Relaxed surfaces of RhBrN2Si4O8 (P21/m)

Miller indices refer to the conventional cell with roughly a = 5.1 Å, b = 9.1 Å, c = 10.8 Å, beta = 103.6°. A slab's termination, or an adsorbate's site, needn't be the most stable one. Unless it was free, the lattice is the bulk crystal's, which may come from another functional.

A (001) slab (2 Br, 4 N, 16 O, 2 Rh and 8 Si atoms), relaxed in r2SCAN+rVV10 with the first 10 atoms held:
32
Lattice="5.0521 0 0 0 9.071 0 0 0 23.0779" pbc="T T F"
O 4.719 0.262 11.611
O 1.376 2.268 11.603
O 4.719 4.273 11.611
O 2.184 4.802 11.586
O 3.907 6.803 11.576
O 2.184 8.805 11.586
Si 1.092 0.778 12.14
Si 1.092 3.758 12.14
Si 3.61 5.315 12.122
Si 3.61 8.292 12.122
Br 3.738 6.803 7.096
Rh 3.738 4.55 8.161
N 0.654 4.552 8.166
N 1.776 4.551 8.165
N 0.654 9.054 8.166
N 1.776 9.056 8.165
Rh 3.738 9.057 8.161
Br 3.749 2.268 9.173
O 1.108 0.795 13.749
O 1.108 3.74 13.749
O 3.608 5.337 13.736
O 3.608 8.269 13.736
Si 3.63 5.314 15.348
Si 3.63 8.292 15.348
Si 1.109 0.777 15.359
Si 1.109 3.759 15.359
O 2.538 0.27 15.891
O 0.811 2.268 15.901
O 2.538 4.266 15.891
O 0.009 4.81 15.879
O 3.335 6.803 15.895
O 0.009 8.797 15.879

A (012) slab (6 Br, 12 N, 48 O, 6 Rh and 24 Si atoms), relaxed in r2SCAN+rVV10 with the first 32 atoms held:
96
Lattice="5.0521 0 0 -2.3595 21.2725 0 0 0 28.2363" pbc="T T F"
N 0.618 8.706 11.911
N 1.741 8.702 11.907
Rh 3.706 8.704 11.909
Br 3.685 11.17 12.225
O 2.184 2.835 12.299
O 1.246 20.024 12.318
Si 3.61 2.117 12.488
O -0.333 3.272 12.596
O -1.547 16.275 12.572
Si -1.251 17.83 12.884
Si 1.092 3.435 13.317
O 1.376 4.987 13.637
O 0.176 17.987 13.609
Si 1.268 19.167 13.681
O 3.606 1.261 13.854
O 2.693 18.451 13.863
Rh -1.346 12.572 14.277
N 0.618 12.569 14.276
N 1.741 12.575 14.278
O 1.113 2.611 14.7
O -0.333 6.693 14.691
Si 1.092 5.977 14.873
O 2.184 7.157 14.945
O 0.984 20.157 14.917
Si 3.627 0.436 15.237
Si 3.61 7.315 15.671
O 0 0.599 15.958
O 3.907 8.869 15.983
Si 1.109 1.755 16.066
O 1.113 5.12 16.236
O 2.535 1.037 16.255
Br -1.325 13.974 16.33
Br 3.802 3.854 7.396
O 1.311 13.956 7.483
O 2.824 16.221 7.65
O 0.265 16.449 7.703
O 0.334 11.453 7.752
O 2.911 11.988 8.076
Si 1.475 15.469 8.071
Si -1.054 10.823 8.272
Si 1.405 12.538 8.281
Si -1.037 16.766 8.597
O 3.755 9.41 8.746
O -1.125 18.36 8.875
N 0.731 2.178 9.242
N 1.863 2.181 9.239
Rh 3.821 2.315 9.291
Rh 3.764 5.339 9.396
N 0.677 5.39 9.394
N 1.803 5.386 9.386
O 1.505 15.332 9.674
O 1.087 12.776 9.856
O 2.374 20.204 9.928
O -1.006 15.991 10.017
Si -1.29 19.409 10.087
O -0.153 20.554 10.129
Si 1.417 14.108 10.722
Si 1.237 20.772 10.898
O 3.84 1.102 11.208
O 2.858 14.028 11.404
Si -1.113 15.22 11.447
O -1.258 18.626 11.484
Br 3.739 6.278 11.65
O 0.29 14.5 11.791
N 0.596 16.431 16.476
N 1.721 16.421 16.469
Rh -1.362 16.406 16.561
O 2.137 10.675 16.834
O 3.615 6.494 17.054
Si 3.529 9.918 17.149
O -0.42 11.094 17.177
O 0.853 2.755 17.305
Si 1.115 4.321 17.638
Br -1.401 18.621 17.662
Si 1.001 11.036 17.92
O 2.513 4.54 18.398
Si 3.644 5.691 18.449
O -0.013 4.911 18.612
O 3.427 9.114 18.555
O 1.31 12.343 18.81
O 0.909 9.77 18.914
O -1.461 14.978 19.122
O 3.464 6.732 19.663
Rh -1.436 17.32 19.77
N 0.528 17.456 19.839
N 1.654 17.46 19.829
Si 3.431 8.322 19.972
Si 1.331 12.564 20.431
Si 0.916 9.623 20.52
Si -1.228 14.241 20.467
O 2.149 8.664 20.879
O -0.406 8.809 20.912
O 2.787 13.062 20.905
O 0.236 13.657 20.853
O 1.02 11.118 21.136
Br -1.478 16.008 21.988
